Relaxed structures: I41/amd YSi2(001) on P3m1 CuScS2(11-20)

5 cells of YSi2(001) on 2 of CuScS2(11-20), with [2-10] along [1-101]; the film is strained by +3.2% and −4.3% in the plane and +1.1% along its normal. The learned potential PET-MAD placed the film on the substrate, for up to three pairs of terminations. DFT then relaxed up to 6 Å on each side of the interface, with the rest of the substrate held and the rest of the film rigid, and the same atoms of each slab alone.

The interface (24 Cu, 48 S, 24 Sc, 40 Si and 20 Y atoms), relaxed in r2SCAN+rVV10:
156
Lattice="5.9824 6.4514 0 -5.9824 6.4514 0 0 0 50.4" pbc="T T F"
S 2.244 3.056 7.39
S 2.244 9.508 7.39
S -1.03 5.465 7.464
S 4.952 5.466 7.464
Sc -2.444 7.496 7.838
Sc 3.538 7.496 7.838
Cu 0.232 3.691 8.051
Cu 0.232 10.143 8.051
Sc -2.484 4.257 9.218
Sc 3.498 4.257 9.218
Cu -0.111 6.39 9.336
Cu 5.872 6.39 9.336
S -0.861 2.169 9.386
S -0.861 8.62 9.386
S -3.842 6.4 9.475
S 2.14 6.4 9.475
S 2.211 3.226 11.242
S 2.211 9.678 11.242
Cu -0.035 3.249 11.275
S -0.929 5.377 11.266
Sc -2.447 7.525 11.318
Sc 3.535 7.525 11.318
Cu -0.035 9.701 11.275
S -0.929 11.828 11.266
S -0.899 2.151 13.116
Sc -2.453 4.301 13.116
Sc 3.53 4.301 13.116
S -3.802 6.451 13.116
Cu -0.07 6.451 13.116
S 2.18 6.451 13.116
Cu 5.912 6.451 13.116
S -0.899 8.602 13.116
Cu -0.07 3.226 14.978
S 2.18 3.226 14.978
S -0.899 5.376 14.978
Sc -2.453 7.527 14.978
Sc 3.53 7.527 14.978
Cu -0.07 9.677 14.978
S 2.18 9.677 14.978
S -0.899 11.828 14.978
S -0.899 2.151 16.84
Sc -2.453 4.301 16.84
Sc 3.53 4.301 16.84
S -3.802 6.451 16.84
Cu -0.07 6.451 16.84
S 2.18 6.451 16.84
Cu 5.912 6.451 16.84
S -0.899 8.602 16.84
Cu -0.07 3.226 18.703
S 2.18 3.226 18.703
S -0.899 5.376 18.703
Sc -2.453 7.527 18.703
Sc 3.53 7.527 18.703
Cu -0.07 9.677 18.703
S 2.18 9.677 18.703
S -0.899 11.828 18.703
S -0.899 2.151 20.565
Sc -2.453 4.301 20.565
Sc 3.53 4.301 20.565
S -3.802 6.451 20.565
Cu -0.07 6.451 20.565
S 2.18 6.451 20.565
Cu 5.912 6.451 20.565
S -0.899 8.602 20.565
Cu -0.07 3.226 22.427
S 2.18 3.226 22.427
S -0.899 5.376 22.427
Sc -2.453 7.527 22.427
Sc 3.53 7.527 22.427
Cu -0.07 9.677 22.427
S 2.18 9.677 22.427
S -0.899 11.828 22.427
S 2.156 6.423 24.248
S -0.897 2.168 24.292
Sc -2.461 4.321 24.275
Sc 3.541 4.292 24.296
Cu -0.099 6.442 24.317
S -3.801 6.46 24.289
Cu 5.917 6.474 24.279
S -0.901 8.6 24.279
Sc 3.503 7.532 26.07
S 2.163 9.688 26.115
Cu -0.072 9.762 26.131
S -0.899 11.882 26.136
Cu -0.03 3.194 26.188
S 2.213 3.242 26.227
S -0.927 5.338 26.168
Sc -2.443 7.548 26.169
S 2.052 6.326 27.772
S -0.856 8.573 27.874
S -1.104 2.186 27.988
Sc 3.708 4.346 27.973
Sc -2.554 4.383 27.96
Cu -0.224 6.367 28.139
S -3.656 6.602 28.186
Cu 0.583 11.823 28.801
Si 5.048 6.961 29.384
Si 2.758 6.361 29.912
Si -0.553 5.003 29.975
Si 1.463 10.041 29.971
Si -1.959 8.892 30.104
Y -3.107 6.346 30.955
Y -2.016 2.6 31.11
Y 0.454 7.618 31.274
Si 0.332 1.15 31.385
Y 1.717 3.823 31.373
Y -0.816 11.334 31.383
Si -0.749 5.11 32.29
Si 1.653 10.283 32.305
Si 2.92 6.418 32.413
Si -2.001 8.858 32.47
Si 4.935 7.157 33.387
Si -2.533 4.471 33.599
Si 1.068 5.744 33.615
Si -3.948 8.179 33.572
Si -0.119 9.532 33.654
Y -0.141 3.178 34.836
Y -4.925 5.708 34.835
Y -1.35 6.992 34.784
Y 2.33 8.312 34.767
Y 3.46 4.457 34.852
Si -2.522 4.44 35.981
Si 1.067 5.73 35.981
Si 4.657 7.021 35.981
Si -3.719 8.311 35.981
Si -0.129 9.601 35.981
Si -1.927 2.505 37.179
Si 1.662 3.795 37.179
Si -3.123 6.376 37.179
Si 0.466 7.666 37.179
Si -0.731 11.537 37.179
Y 0.466 1.215 38.338
Y -0.73 5.086 38.338
Y 2.859 6.376 38.338
Y -1.927 8.957 38.338
Y 1.663 10.247 38.338
Si -1.925 2.506 39.499
Si 1.665 3.796 39.499
Si -3.121 6.377 39.499
Si 0.468 7.667 39.499
Si -0.728 11.538 39.499
Si -0.131 3.153 40.817
Si 3.459 4.443 40.817
Si -4.917 5.733 40.817
Si -1.327 7.023 40.817
Si 2.262 8.314 40.817
Y -2.52 4.443 41.971
Y 1.069 5.733 41.971
Y 4.658 7.023 41.971
Y -3.717 8.313 41.971
Y -0.128 9.604 41.971
Si -0.124 3.152 43.108
Si 3.465 4.442 43.108
Si -4.91 5.733 43.108
Si -1.321 7.023 43.108
Si 2.269 8.313 43.108

The strained slab of I41/amd YSi2(001) alone (40 Si and 20 Y atoms), relaxed in r2SCAN+rVV10:
60
Lattice="5.9824 6.4514 0 -5.9824 6.4514 0 0 0 26.88" pbc="T T F"
Si 0.441 1.236 6.925
Si -0.755 5.108 6.925
Si 2.834 6.398 6.925
Si -1.952 8.979 6.925
Si 1.637 10.269 6.925
Y -1.951 2.529 8.081
Y 1.638 3.819 8.08
Y -3.148 6.399 8.08
Y 0.442 7.69 8.081
Y -0.755 11.56 8.082
Si 0.441 1.24 9.207
Si -0.755 5.111 9.207
Si 2.834 6.402 9.207
Si -1.952 8.982 9.208
Si 1.638 10.272 9.207
Si -2.548 4.459 10.506
Si 1.042 5.749 10.506
Si 4.631 7.04 10.506
Si -3.744 8.33 10.506
Si -0.155 9.62 10.506
Y -0.155 3.169 11.639
Y 3.434 4.459 11.639
Y -4.941 5.75 11.64
Y -1.352 7.04 11.639
Y 2.238 8.33 11.64
Si -2.547 4.461 12.837
Si 1.043 5.751 12.837
Si 4.632 7.041 12.837
Si -3.743 8.332 12.837
Si -0.154 9.622 12.837
Si -1.951 2.526 14.035
Si 1.638 3.816 14.035
Si -3.148 6.396 14.035
Si 0.441 7.687 14.035
Si -0.755 11.557 14.035
Y 0.442 1.236 15.195
Y -0.755 5.106 15.195
Y 2.835 6.397 15.195
Y -1.951 8.977 15.195
Y 1.638 10.268 15.195
Si -1.949 2.527 16.355
Si 1.64 3.817 16.355
Si -3.146 6.398 16.355
Si 0.444 7.688 16.355
Si -0.753 11.559 16.355
Si -0.155 3.173 17.673
Si 3.434 4.464 17.673
Si -4.941 5.754 17.673
Si -1.352 7.044 17.673
Si 2.238 8.334 17.673
Y -2.545 4.463 18.827
Y 1.045 5.754 18.827
Y 4.634 7.044 18.827
Y -3.741 8.334 18.827
Y -0.152 9.624 18.827
Si -0.149 3.173 19.965
Si 3.441 4.463 19.965
Si -4.935 5.753 19.965
Si -1.345 7.044 19.965
Si 2.244 8.334 19.965
